Relaxed point defects in Rb2PdGeO4 (P21)

Each is one defect in a periodic cell, named by the atoms that it adds and removes. Nearby atoms may have rearranged, and its site needn't be the most stable one. Unless it was free, the lattice is the bulk crystal's, which may come from another functional.

O in place of one Rb atom (Ge8O33Pd8Rb15, charge -1, atomic moments summing to 1.8 μB), loosely relaxed in r2SCAN:
64
Lattice="-2.9901 7.4705 -6.6699 -2.9901 -7.4705 -6.6699 -11.4161 0 -0.0087" pbc="T T T"
Rb -6.166 -0.186 -12.542
Rb -11.727 -0.026 -12.548
Ge -14.392 1.873 -11.09
Ge -8.559 1.887 -10.872
Pd -5.71 2.645 -10.899
O -8.309 0.114 -10.686
O -13.859 0.249 -10.652
O -10.911 -0.851 -10.114
O -5.145 -0.706 -10.15
O -15.368 2.754 -9.872
O -9.602 2.898 -9.764
O -7.091 2.301 -9.627
O -6.537 -3.278 -9.404
O -12.317 3.956 -9.393
O -12.212 -3.438 -9.274
Pd -9.162 -0.781 -9.119
Pd -14.842 -0.703 -9.127
Ge -6.025 -1.641 -8.897
Ge -11.736 -1.789 -8.835
O -13.1 -0.968 -8.032
O -7.438 -0.975 -8.049
Rb -11.483 1.476 -7.993
O -4.595 5.72 -7.976
Rb -5.796 -5.754 -7.948
O -10.23 5.605 -7.773
O -4.642 -1.61 -7.731
O -10.37 -1.619 -7.646
Rb -14.441 3.529 -7.507
Rb -8.246 3.637 -7.514
Rb -8.564 -3.673 -7.397
Rb -14.254 -3.621 -7.394
Rb -8.78 0.07 -5.818
Rb -3.159 0.058 -5.833
O -12.764 -5.414 -5.636
O -12.723 2.11 -5.49
O -7.064 2.122 -5.485
O -7.001 -5.414 -5.429
O -4.324 -5.028 -5.438
Rb -5.854 5.119 -5.273
Rb -11.578 5.258 -5.269
O -10.039 -4.786 -5.232
Rb -5.748 -2.367 -5.212
O -9.984 2.859 -5.227
O -4.31 2.736 -5.123
Rb -11.578 -2.297 -5.021
Ge -5.688 1.926 -4.337
Ge -11.341 2.121 -4.315
Pd -8.276 -4.529 -4.15
Pd -8.248 3.05 -4.112
Pd -2.551 3.102 -4.133
O -3.069 -2.542 -3.961
O -5.2 0.268 -3.922
O -10.652 0.627 -3.637
O -7.898 -0.921 -3.454
O -1.995 -0.057 -3.267
O -12.206 3.197 -3.168
O -6.521 2.881 -3.059
Ge -2.886 -1.466 -2.556
Pd -6.121 -0.832 -2.49
Pd -11.706 -0.559 -2.383
Ge -8.678 -1.949 -2.205
O -4.31 -1.076 -1.551
Rb -8.62 1.364 -1.515
O -10.02 -1.166 -1.322

O in place of one Rb atom (Ge8O33Pd8Rb15, charge -3), loosely relaxed in r2SCAN:
64
Lattice="-2.9901 7.4705 -6.6699 -2.9901 -7.4705 -6.6699 -11.4161 0 -0.0087" pbc="T T T"
Rb -6.018 -0.267 -12.381
Rb -11.631 -0.09 -12.438
O -8.745 0.184 -12.347
Ge -8.688 1.606 -11.282
Ge -14.34 1.99 -11.072
O -13.655 0.538 -10.319
O -10.657 -0.766 -9.981
O -9.527 2.771 -10.035
O -5.019 -0.571 -9.941
O -7.858 0.68 -9.865
O -15.215 3.09 -9.947
O -6.495 -3.236 -9.621
O -12.026 -3.484 -9.372
O -12.154 4.083 -9.358
Pd -14.647 -0.765 -9.084
Ge -11.514 -1.862 -8.85
Ge -5.842 -1.757 -8.876
Pd -8.902 -0.714 -8.903
Rb -11.537 1.443 -8.293
Rb -5.809 1.557 -8.217
O -12.912 -1.143 -8.006
O -4.52 5.637 -7.885
O -4.41 -1.87 -7.776
O -7.153 -1.114 -7.839
O -10.208 5.837 -7.766
Rb -8.573 3.646 -7.668
Rb -8.46 -3.793 -7.605
O -10.191 -1.805 -7.629
Rb -14.126 -3.931 -7.537
Rb -14.127 3.715 -7.487
Rb -3.06 -0.063 -5.892
Rb -8.808 -0.01 -5.791
O -7.134 -5.135 -5.721
O -7.032 2.045 -5.68
O -12.74 -5.579 -5.563
O -12.711 1.995 -5.598
O -10.074 -4.678 -5.354
O -4.255 2.624 -5.367
O -4.27 -4.919 -5.341
O -9.936 2.764 -5.307
Rb -5.671 -2.504 -5.175
Rb -11.478 -2.225 -5.155
Rb -5.706 5.117 -5.065
Ge -5.635 1.862 -4.536
Ge -11.328 2.085 -4.435
Pd -2.57 -4.501 -4.302
Pd -8.244 -4.373 -4.3
Pd -2.515 3.041 -4.284
Pd -8.184 2.971 -4.245
O -5.146 0.226 -4.08
O -10.77 0.518 -3.787
O -7.859 -0.749 -3.454
O -2.068 -0.685 -3.49
O -6.43 2.826 -3.254
O -12.218 3.103 -3.261
O -3.566 -3.301 -2.99
Pd -11.758 -0.68 -2.454
Pd -6.073 -0.746 -2.533
Ge -2.934 -1.775 -2.342
Ge -8.646 -1.775 -2.199
O -4.317 -1.02 -1.517
O -10.017 -0.965 -1.393
Rb -8.395 1.425 -1.388
Rb -2.805 1.468 -1.414

O in place of one Rb atom (Ge8O33Pd8Rb15, charge -2, atomic moments summing to 0.9 μB), loosely relaxed in r2SCAN:
64
Lattice="-2.9901 7.4705 -6.6699 -2.9901 -7.4705 -6.6699 -11.4161 0 -0.0087" pbc="T T T"
Rb -5.989 -0.251 -12.405
Rb -11.759 -0.16 -12.417
O -8.84 0.261 -12.313
Ge -8.654 1.689 -11.225
Ge -14.344 1.992 -11.059
O -13.662 0.542 -10.306
O -10.661 -0.757 -9.994
O -5.022 -0.575 -9.952
O -7.845 0.566 -9.974
O -9.519 2.778 -10
O -15.215 3.107 -9.945
O -6.499 -3.243 -9.624
O -12.028 -3.476 -9.383
O -12.141 4.065 -9.431
Pd -14.656 -0.762 -9.079
Ge -11.524 -1.856 -8.865
Ge -5.846 -1.762 -8.888
Pd -8.918 -0.73 -8.923
Rb -11.544 1.429 -8.225
Rb -5.803 1.544 -8.207
O -12.912 -1.138 -8.008
O -7.172 -1.116 -7.864
O -4.426 -1.861 -7.774
O -4.523 5.659 -7.85
O -10.207 5.807 -7.782
O -10.179 -1.788 -7.656
Rb -8.466 -3.798 -7.606
Rb -8.556 3.661 -7.618
Rb -14.121 -3.903 -7.54
Rb -14.11 3.722 -7.493
Rb -3.053 -0.062 -5.882
Rb -8.811 -0.002 -5.794
O -7.116 -5.165 -5.709
O -7.024 2.038 -5.673
O -12.736 -5.554 -5.557
O -12.708 1.993 -5.596
O -4.252 2.632 -5.377
O -4.275 -4.89 -5.331
O -10.048 -4.698 -5.331
O -9.934 2.747 -5.301
Rb -5.687 -2.437 -5.187
Rb -11.482 -2.215 -5.172
Rb -5.686 5.115 -5.084
Ge -5.624 1.871 -4.528
Ge -11.328 2.074 -4.428
Pd -8.246 -4.45 -4.286
Pd -2.562 -4.483 -4.286
Pd -2.512 3.042 -4.292
Pd -8.18 2.973 -4.249
O -5.121 0.247 -4.042
O -10.769 0.501 -3.788
O -7.823 -0.785 -3.481
O -2.074 -0.679 -3.466
O -6.422 2.86 -3.265
O -12.223 3.084 -3.251
O -3.562 -3.3 -2.966
Pd -11.755 -0.69 -2.451
Pd -6.056 -0.746 -2.518
Ge -2.934 -1.77 -2.317
Ge -8.628 -1.796 -2.23
O -4.309 -1.01 -1.475
Rb -2.796 1.49 -1.483
O -10.002 -1.007 -1.416
Rb -8.431 1.417 -1.429

O in place of one Pd atom (Ge8O33Pd7Rb16, charge -2), loosely relaxed in r2SCAN:
64
Lattice="-2.9901 7.4705 -6.6699 -2.9901 -7.4705 -6.6699 -11.4161 0 -0.0087" pbc="T T T"
Rb -6.126 -0.142 -12.481
Rb -11.881 -0.311 -12.442
Ge -8.82 1.68 -11.204
Ge -14.32 1.62 -11.027
O -13.731 -0.009 -10.499
O -8.246 0.134 -10.518
O -10.896 -0.898 -10.003
O -5.149 -0.712 -10.029
O -9.448 2.839 -9.972
Rb -6.003 2.107 -9.72
O -6.659 -3.246 -9.558
O -14.761 2.498 -9.593
O -12.199 4.035 -9.471
O -12.186 -3.551 -9.307
Pd -14.815 -0.909 -9.039
Pd -9.167 -0.829 -8.996
Ge -6.035 -1.727 -8.851
Ge -11.716 -1.927 -8.781
Rb -12.02 1.364 -8.299
Rb -5.784 -5.499 -8.013
O -7.403 -1.027 -7.951
O -13.107 -1.223 -7.937
O -10.269 5.74 -7.804
O -4.628 5.916 -7.844
O -4.66 -1.875 -7.698
O -10.358 -1.776 -7.586
Rb -8.459 3.663 -7.604
Rb -8.609 -3.816 -7.444
Rb -14.326 3.82 -7.449
Rb -14.141 -3.859 -7.101
Rb -3.091 -0.045 -5.82
Rb -8.899 0.084 -5.847
O -12.553 -5.885 -5.612
O -7.295 -5.694 -5.582
O -7.077 2.14 -5.641
O -4.53 -5.22 -5.539
O -12.736 2.135 -5.549
O -9.989 -4.994 -5.254
O -4.314 2.724 -5.283
O -10.016 2.932 -5.265
Rb -11.734 5.326 -5.323
Rb -5.676 -2.424 -5.142
Rb -5.794 5.159 -5.133
Rb -11.405 -2.582 -4.798
O -2.765 -2.679 -4.5
Ge -5.696 1.936 -4.486
Ge -11.37 2.185 -4.357
Pd -8.298 -4.587 -4.233
Pd -8.251 3.043 -4.207
Pd -2.591 3.112 -4.219
O -5.187 0.315 -3.977
O -10.701 0.679 -3.685
O -7.842 -0.855 -3.549
O -3.596 -2.588 -3.261
O -2.095 0.046 -3.21
O -6.506 2.903 -3.206
O -12.256 3.252 -3.217
Pd -6.134 -0.684 -2.492
Pd -11.753 -0.446 -2.387
Ge -8.66 -1.846 -2.299
Ge -2.994 -1.188 -2.294
Rb -8.539 1.398 -1.49
O -10.031 -1.089 -1.44
O -4.414 -0.734 -1.354

O in place of one Pd atom (Ge8O33Pd7Rb16, charge -4), relaxed in r2SCAN:
64
Lattice="-2.9901 7.4705 -6.6699 -2.9901 -7.4705 -6.6699 -11.4161 0 -0.0087" pbc="T T T"
Rb -11.822 -0.433 -12.574
Rb -6.069 -0.01 -12.509
Ge -8.866 1.693 -11.311
Ge -14.326 1.66 -11.111
O -13.807 -0.038 -10.733
O -8.279 0.141 -10.648
O -5.153 -0.797 -10.121
O -9.478 2.833 -10.057
O -10.937 -0.815 -10.037
Rb -5.979 2.167 -9.799
O -14.669 2.387 -9.576
O -12.231 4.094 -9.552
O -6.552 -3.339 -9.369
O -12.209 -3.475 -9.271
Pd -14.811 -0.858 -9.137
Pd -9.173 -0.789 -9.092
Ge -6.005 -1.726 -8.853
Ge -11.728 -1.843 -8.798
Rb -12.112 1.501 -8.31
O -7.401 -0.969 -8.051
O -13.116 -1.101 -7.981
O -5.983 4.168 -8.049
O -10.185 5.64 -7.882
O -4.484 6.228 -7.778
O -4.625 -1.699 -7.693
O -10.35 -1.697 -7.629
Rb -8.504 3.49 -7.621
Rb -14.602 3.87 -7.488
Rb -8.563 -3.74 -7.437
Rb -14.249 -3.799 -7.187
Rb -8.859 0.081 -5.878
O -4.61 -5.161 -5.658
Rb -3.071 -0.029 -5.717
O -7.376 -5.724 -5.638
O -12.604 -5.624 -5.646
O -12.735 2.211 -5.562
O -7.115 2.155 -5.557
Rb -5.875 5.184 -5.484
Rb -11.789 5.26 -5.458
O -10.016 -4.924 -5.327
O -10.02 3.02 -5.261
O -4.312 2.814 -5.169
Rb -5.611 -2.42 -5.125
Rb -11.734 -2.576 -4.745
Ge -5.711 2.002 -4.436
Ge -11.346 2.183 -4.385
Pd -8.335 -4.573 -4.292
Pd -8.274 3.098 -4.168
Pd -2.56 3.126 -4.156
O -3.135 -2.469 -4.008
O -5.197 0.372 -4.015
O -10.631 0.678 -3.825
O -7.858 -0.805 -3.56
O -1.956 -0.239 -3.291
O -12.21 3.22 -3.195
O -6.538 2.946 -3.144
Pd -6.069 -0.724 -2.561
Ge -2.883 -1.781 -2.353
Pd -11.674 -0.385 -2.382
Ge -8.634 -1.822 -2.311
O -4.328 -0.875 -1.586
Rb -8.529 1.419 -1.507
Rb -2.939 1.517 -1.477
O -9.905 -1.046 -1.342

O in place of one Pd atom (Ge8O33Pd7Rb16, charge -1, atomic moments summing to 0.9 μB), loosely relaxed in r2SCAN:
64
Lattice="-2.9901 7.4705 -6.6699 -2.9901 -7.4705 -6.6699 -11.4161 0 -0.0087" pbc="T T T"
Rb -11.869 -0.332 -12.456
Rb -6.134 -0.132 -12.499
Ge -8.823 1.683 -11.207
Ge -14.33 1.606 -11.003
O -13.743 -0.043 -10.499
O -8.251 0.14 -10.516
O -10.898 -0.88 -9.995
O -5.135 -0.703 -10.042
O -9.483 2.828 -9.967
Rb -6.014 2.102 -9.689
O -6.653 -3.242 -9.555
O -14.751 2.45 -9.55
O -12.198 4.028 -9.469
O -12.188 -3.542 -9.308
Pd -14.809 -0.905 -9.052
Pd -9.174 -0.812 -8.995
Ge -6.048 -1.712 -8.875
Ge -11.717 -1.924 -8.781
Rb -11.973 1.387 -8.232
Rb -5.794 -5.511 -8.013
O -7.407 -1.019 -7.965
O -13.12 -1.213 -7.95
O -4.627 5.902 -7.86
O -10.268 5.732 -7.813
O -4.638 -1.859 -7.746
O -10.365 -1.761 -7.583
Rb -8.46 3.659 -7.595
Rb -8.62 -3.816 -7.452
Rb -14.326 3.827 -7.429
Rb -14.143 -3.879 -7.117
Rb -3.086 -0.019 -5.812
Rb -8.902 0.101 -5.842
O -12.541 -5.879 -5.598
O -7.306 -5.681 -5.574
O -7.072 2.147 -5.635
O -4.534 -5.203 -5.527
O -12.731 2.148 -5.531
Rb -11.741 5.297 -5.371
O -4.304 2.719 -5.27
O -10.011 2.935 -5.254
O -9.968 -5.03 -5.208
Rb -5.694 -2.408 -5.172
Rb -5.791 5.154 -5.152
Rb -11.407 -2.58 -4.806
O -2.78 -2.673 -4.525
Ge -5.693 1.933 -4.482
Ge -11.364 2.195 -4.338
Pd -8.307 -4.589 -4.212
Pd -8.246 3.045 -4.202
Pd -2.589 3.115 -4.209
O -5.184 0.309 -3.978
O -10.694 0.689 -3.668
O -7.841 -0.866 -3.56
O -3.585 -2.581 -3.291
O -2.087 0.044 -3.221
O -6.505 2.902 -3.202
O -12.258 3.266 -3.205
Pd -6.136 -0.691 -2.501
Pd -11.748 -0.462 -2.401
Ge -8.661 -1.843 -2.304
Ge -2.99 -1.179 -2.3
Rb -8.545 1.39 -1.504
O -10.032 -1.096 -1.441
O -4.416 -0.753 -1.365

O in place of one Pd atom (Ge8O33Pd7Rb16, charge -3, atomic moments summing to 0.9 μB), loosely relaxed in r2SCAN:
64
Lattice="-2.9901 7.4705 -6.6699 -2.9901 -7.4705 -6.6699 -11.4161 0 -0.0087" pbc="T T T"
Rb -11.823 -0.4 -12.555
Rb -6.065 0.01 -12.521
Ge -8.838 1.727 -11.276
Ge -14.327 1.643 -11.086
O -13.829 -0.068 -10.753
O -8.263 0.164 -10.633
O -5.156 -0.865 -10.154
O -10.924 -0.832 -10.045
O -9.476 2.884 -10.048
Rb -5.948 2.011 -9.665
O -12.251 4.126 -9.592
O -14.64 2.351 -9.534
O -6.555 -3.387 -9.358
O -12.196 -3.501 -9.248
Pd -14.813 -0.898 -9.161
Pd -9.163 -0.793 -9.093
Ge -6.003 -1.768 -8.864
Ge -11.72 -1.857 -8.804
Rb -12.082 1.49 -8.328
O -7.384 -0.981 -8.067
O -13.116 -1.11 -8.002
O -6.093 4.133 -8.026
O -10.257 5.714 -7.881
O -4.621 -1.733 -7.706
O -10.343 -1.705 -7.635
Rb -8.622 3.493 -7.569
Rb -14.605 3.882 -7.492
Rb -8.561 -3.739 -7.432
Rb -14.228 -3.809 -7.224
Rb -8.83 0.086 -5.924
Rb -3.11 0.05 -5.836
O -7.333 -5.707 -5.626
O -12.623 -5.594 -5.595
O -4.555 -5.103 -5.577
O -12.751 2.226 -5.595
O -7.113 2.153 -5.553
Rb -11.797 5.227 -5.471
Rb -5.885 5.174 -5.397
O -10.005 -4.972 -5.324
O -4.318 2.816 -5.18
O -10.025 2.984 -5.229
Rb -5.56 -2.388 -5.109
Rb -11.606 -2.607 -4.849
Ge -5.709 1.996 -4.434
Ge -11.368 2.133 -4.416
Pd -8.324 -4.562 -4.3
Pd -2.569 3.091 -4.155
Pd -8.274 3.068 -4.144
O -5.176 0.367 -4.011
O -10.707 0.561 -3.952
O -2.923 -2.239 -3.937
O -7.837 -0.776 -3.592
O -1.983 -0.139 -3.342
O -12.223 3.104 -3.17
O -6.532 2.933 -3.136
Pd -6.087 -0.694 -2.56
Pd -11.734 -0.408 -2.487
Ge -8.661 -1.784 -2.366
Ge -2.955 -1.785 -2.199
O -9.998 -1.002 -1.473
O -4.348 -0.806 -1.548
Rb -8.46 1.434 -1.423
Rb -2.904 1.574 -1.41
O -1.532 -1.21 -1.134

O in place of one Ge atom (Ge7O33Pd8Rb16, charge -2), loosely relaxed in r2SCAN:
64
Lattice="-2.9901 7.4705 -6.6699 -2.9901 -7.4705 -6.6699 -11.4161 0 -0.0087" pbc="T T T"
Rb -6.139 -0.274 -12.469
Rb -11.735 0.05 -12.391
Ge -14.437 1.855 -11.142
Ge -8.537 2.052 -10.901
O -13.83 0.319 -10.471
O -8.191 0.338 -10.404
O -10.85 -0.683 -9.974
O -5.15 -0.697 -10.001
O -15.445 2.821 -10.015
O -7.183 3.08 -10.01
O -9.692 2.987 -9.763
O -12.313 -3.277 -9.593
O -6.698 -3.251 -9.569
O -12.292 4.199 -9.463
Pd -14.817 -0.768 -9.033
Pd -9.117 -0.713 -8.952
Ge -11.713 -1.782 -8.852
Ge -6.019 -1.777 -8.855
Rb -5.874 1.45 -8.171
Rb -11.57 1.566 -8.077
O -13.08 -1.069 -7.952
O -7.351 -1.045 -7.905
Rb -14.229 -3.97 -7.692
O -4.609 -1.81 -7.703
Rb -14.502 3.916 -7.707
O -10.144 5.755 -7.7
O -10.361 -1.796 -7.641
Rb -8.298 3.761 -7.574
Rb -8.533 -3.818 -7.481
O -12.667 -5.641 -5.798
Rb -3.13 0.078 -5.778
O -12.889 2.346 -5.754
O -4.367 -5.226 -5.679
Rb -9.002 -0.124 -5.631
O -7.199 1.895 -5.592
O -7.02 -5.349 -5.433
O -10.19 2.652 -5.384
O -4.5 2.786 -5.426
O -10.081 -4.775 -5.272
Rb -11.448 5.214 -5.202
Rb -5.655 -2.361 -5.066
Rb -5.891 5.318 -5.088
Rb -11.729 -2.355 -5.021
Pd -2.73 -4.87 -4.553
Ge -5.787 2 -4.464
Ge -11.607 1.957 -4.386
Pd -2.709 3.213 -4.389
Pd -8.425 2.993 -4.321
Pd -8.316 -4.44 -4.181
O -12.67 0.42 -3.929
O -5.076 0.51 -3.784
O -12.406 3.272 -3.399
O -7.697 -0.749 -3.346
O -10.36 1.033 -3.313
O -6.642 3.082 -3.316
Pd -11.564 -0.279 -2.479
Pd -5.94 -0.691 -2.366
Ge -8.596 -1.776 -2.152
O -3.038 -1.477 -2.061
Rb -2.837 1.498 -1.592
Rb -8.372 1.514 -1.501
O -1.766 -1.231 -1.356
O -9.958 -1.056 -1.249
O -4.184 -0.964 -1.227

O in place of one Ge atom (Ge7O33Pd8Rb16, charge -4), loosely relaxed in r2SCAN:
64
Lattice="-2.9901 7.4705 -6.6699 -2.9901 -7.4705 -6.6699 -11.4161 0 -0.0087" pbc="T T T"
Rb -5.973 -0.268 -12.429
Rb -11.866 0.001 -12.377
Ge -14.452 1.858 -11.132
Ge -8.559 1.894 -10.927
O -8.266 0.137 -10.595
O -13.907 0.282 -10.497
O -10.914 -0.673 -9.974
O -15.47 2.748 -9.961
O -5.143 -0.745 -9.925
O -7.206 2.746 -9.892
O -9.687 2.857 -9.789
O -12.415 -3.215 -9.594
O -6.535 -3.387 -9.368
O -12.324 4.044 -9.406
Pd -9.14 -0.822 -9.058
Pd -14.819 -0.754 -8.962
Ge -11.743 -1.769 -8.829
Ge -5.993 -1.821 -8.766
O -7.386 -1.062 -7.956
Rb -5.781 1.411 -8.029
Rb -11.541 1.552 -8.016
O -13.074 -1.017 -7.89
O -10.223 5.669 -7.762
Rb -14.303 -3.965 -7.653
O -10.369 -1.829 -7.652
Rb -14.458 3.866 -7.683
O -4.61 -1.731 -7.571
Rb -8.353 3.786 -7.646
Rb -8.485 -3.878 -7.463
Rb -5.869 5.535 -5.934
O -12.656 -5.51 -5.809
Rb -8.939 0.019 -5.761
O -4.382 -5.226 -5.653
O -12.874 2.357 -5.733
Rb -3.131 0.112 -5.608
O -7.165 2.137 -5.643
O -10.184 2.759 -5.488
O -7.053 -5.469 -5.436
O -4.456 2.964 -5.367
O -10.084 -4.796 -5.254
Rb -11.489 5.203 -5.229
Rb -11.682 -2.332 -4.851
Rb -5.387 -2.421 -4.705
Pd -2.759 -4.934 -4.499
Ge -11.502 1.931 -4.42
Ge -5.803 2.241 -4.446
Pd -8.451 3.168 -4.381
Pd -2.638 3.21 -4.321
Pd -8.326 -4.534 -4.174
O -12.438 0.349 -4.005
O -5.234 0.712 -3.761
O -7.851 -1.001 -3.574
O -10.149 1.154 -3.445
O -12.319 3.205 -3.389
O -6.699 3.321 -3.33
Pd -11.253 -0.254 -2.468
Pd -6.214 -0.557 -2.374
Ge -8.642 -1.865 -2.225
O -3.87 -1.655 -2.17
Rb -2.727 1.072 -1.768
Rb -8.39 1.622 -1.538
O -1.144 -1.231 -1.327
O -4.606 -0.779 -1.271
O -9.796 -0.99 -1.197

O in place of one Ge atom (Ge7O33Pd8Rb16, charge -1, atomic moments summing to 0.9 μB), loosely relaxed in r2SCAN:
64
Lattice="-2.9901 7.4705 -6.6699 -2.9901 -7.4705 -6.6699 -11.4161 0 -0.0087" pbc="T T T"
Rb -6.142 -0.291 -12.468
Rb -11.746 0.043 -12.401
Ge -14.427 1.877 -11.096
Ge -8.552 2.029 -10.935
O -13.827 0.338 -10.451
O -8.197 0.335 -10.422
O -10.85 -0.675 -9.988
O -5.155 -0.67 -9.997
O -15.462 2.849 -9.995
O -7.15 2.99 -9.969
O -9.661 3.028 -9.807
O -12.322 -3.271 -9.613
O -6.697 -3.245 -9.574
O -12.279 4.199 -9.477
Pd -14.82 -0.761 -9.03
Pd -9.122 -0.714 -8.963
Ge -11.715 -1.779 -8.871
Ge -6.024 -1.766 -8.866
Rb -5.833 1.425 -8.087
Rb -11.564 1.557 -8.07
O -13.079 -1.074 -7.959
O -7.36 -1.043 -7.91
Rb -14.23 -3.941 -7.707
O -10.358 -1.796 -7.664
O -4.616 -1.801 -7.711
Rb -14.483 3.91 -7.68
O -10.137 5.739 -7.702
Rb -8.537 -3.812 -7.503
Rb -8.323 3.728 -7.542
Rb -3.129 0.072 -5.781
O -12.897 2.343 -5.754
O -12.688 -5.609 -5.742
O -4.356 -5.2 -5.668
Rb -9.014 -0.132 -5.628
O -7.204 1.873 -5.575
O -7.025 -5.349 -5.454
O -10.189 2.612 -5.378
O -4.506 2.778 -5.417
O -10.069 -4.77 -5.235
Rb -11.423 5.201 -5.177
Rb -11.721 -2.34 -5.081
Rb -5.725 -2.317 -5.132
Rb -5.903 5.298 -5.082
Pd -2.73 -4.856 -4.527
Ge -5.789 1.987 -4.452
Ge -11.619 1.957 -4.393
Pd -2.716 3.213 -4.389
Pd -8.427 2.973 -4.311
Pd -8.299 -4.422 -4.188
O -12.628 0.387 -3.969
O -5.074 0.492 -3.784
O -12.415 3.259 -3.396
O -7.699 -0.736 -3.333
O -6.65 3.068 -3.306
O -10.383 1.067 -3.243
Pd -11.548 -0.298 -2.494
Pd -5.938 -0.708 -2.376
Ge -8.59 -1.777 -2.146
O -3.03 -1.451 -2.099
Rb -2.835 1.527 -1.602
Rb -8.364 1.524 -1.469
O -1.771 -1.202 -1.402
O -9.961 -1.063 -1.25
O -4.176 -0.971 -1.26

O in place of one Ge atom (Ge7O33Pd8Rb16, charge -3, atomic moments summing to 0.9 μB), loosely relaxed in r2SCAN:
64
Lattice="-2.9901 7.4705 -6.6699 -2.9901 -7.4705 -6.6699 -11.4161 0 -0.0087" pbc="T T T"
Rb -5.957 -0.323 -12.404
Rb -11.69 0.023 -12.443
Ge -14.347 1.827 -11.083
Ge -8.424 2.008 -10.848
Pd -11.215 2.853 -10.673
O -13.781 0.279 -10.409
O -8.036 0.311 -10.31
O -7.116 3.157 -10.097
O -10.769 -0.729 -9.962
O -15.391 2.841 -10.031
O -5.08 -0.702 -9.919
O -9.573 2.786 -9.6
O -12.365 -3.252 -9.537
O -6.664 -3.244 -9.522
O -12.228 3.77 -9.118
Pd -14.753 -0.774 -8.95
Pd -9.038 -0.776 -8.921
Ge -11.667 -1.784 -8.823
Ge -5.957 -1.797 -8.796
Rb -5.96 1.469 -8.212
O -13.008 -1.059 -7.881
Rb -11.389 1.45 -7.853
Rb -8.055 4.355 -7.869
O -4.326 6.022 -7.929
O -7.287 -1.082 -7.839
O -10.267 5.968 -7.821
O -4.544 -1.85 -7.651
Rb -14.214 -3.982 -7.648
O -10.297 -1.857 -7.634
Rb -14.469 3.629 -7.628
Rb -8.518 -4.014 -7.527
O -7.306 2.423 -5.887
O -12.555 -5.705 -5.76
O -4.274 -5.352 -5.67
Rb -8.815 0.115 -5.726
O -12.957 2.229 -5.674
Rb -3.225 -0.048 -5.599
O -10.299 2.702 -5.361
O -4.485 2.798 -5.405
O -6.907 -5.366 -5.344
O -9.964 -4.819 -5.158
Rb -5.859 -2.483 -5.221
Rb -11.439 5.211 -5.197
Rb -5.725 5.381 -5.082
Rb -11.45 -2.352 -4.994
Ge -5.967 2.142 -4.676
Pd -2.652 -4.888 -4.581
O -5.829 0.385 -4.505
Pd -8.518 3.2 -4.418
Ge -11.642 1.903 -4.341
Pd -2.722 3.169 -4.322
O -12.683 0.381 -3.832
O -8.034 -1.459 -3.723
O -6.715 3.226 -3.456
O -10.348 0.968 -3.352
O -12.414 3.225 -3.342
Pd -6.499 -0.422 -2.768
Pd -11.496 -0.364 -2.46
Ge -8.688 -2.035 -2.169
O -5.376 0.74 -1.743
Rb -2.764 1.414 -1.472
Rb -8.395 1.586 -1.522
O -2.745 -1.419 -1.312
O -10.008 -1.228 -1.281

O in place of one Ge atom (Ge7O33Pd8Rb16, charge +1, atomic moments summing to 0.9 μB), loosely relaxed in r2SCAN:
64
Lattice="-2.9901 7.4705 -6.6699 -2.9901 -7.4705 -6.6699 -11.4161 0 -0.0087" pbc="T T T"
Rb -6.177 -0.158 -12.536
Rb -11.765 0.018 -12.413
Ge -14.417 1.853 -11.051
Ge -8.556 2.006 -10.802
O -13.856 0.253 -10.546
O -8.181 0.274 -10.472
O -5.137 -0.925 -10.14
O -10.827 -0.758 -10.027
O -15.425 2.763 -9.876
O -7.104 2.814 -9.758
O -9.651 3.013 -9.691
O -6.469 -3.556 -9.42
O -12.143 -3.428 -9.445
O -12.378 4.14 -9.416
Pd -14.801 -0.849 -9.113
Pd -9.09 -0.788 -9.025
Ge -5.943 -1.933 -8.895
Ge -11.668 -1.822 -8.852
Rb -11.621 1.444 -8.145
O -7.32 -1.203 -8.022
O -13.068 -1.09 -8.027
Rb -5.724 1.219 -8.02
O -10.42 5.958 -7.787
Rb -5.946 -5.765 -7.708
O -4.57 -1.81 -7.723
O -10.321 -1.741 -7.64
Rb -14.568 3.946 -7.613
Rb -8.315 4 -7.555
Rb -14.188 -3.835 -7.537
Rb -8.62 -3.816 -7.421
Rb -8.757 0.141 -5.924
O -12.714 -5.52 -5.666
Rb -2.98 -0.176 -5.742
O -12.648 2.194 -5.667
O -6.945 2.207 -5.669
O -4.359 -5.066 -5.499
O -9.862 3.008 -5.422
O -7.048 -5.38 -5.299
Rb -5.873 -2.37 -5.258
Rb -11.603 5.375 -5.345
O -10.036 -4.807 -5.151
O -4.159 2.57 -5.214
Rb -5.754 5.184 -5.056
Rb -11.317 -2.299 -4.924
Ge -5.635 1.895 -4.455
Ge -11.207 2.267 -4.547
Pd -2.713 -4.84 -4.371
Pd -8.152 3.099 -4.269
Pd -8.3 -4.445 -4.078
O -5.255 0.203 -4.109
Pd -2.438 2.827 -4.133
O -10.671 0.717 -3.875
O -7.895 -0.8 -3.539
O -2.088 0.833 -3.412
O -12.089 3.304 -3.374
O -6.443 2.893 -3.204
Pd -12.01 -0.063 -2.614
Pd -6.163 -0.69 -2.544
Ge -8.815 -1.719 -2.289
O -3.216 -1.132 -2.229
O -10.324 -0.979 -1.628
Rb -8.578 1.47 -1.572
O -2.024 -1.016 -1.436
O -4.394 -0.746 -1.427
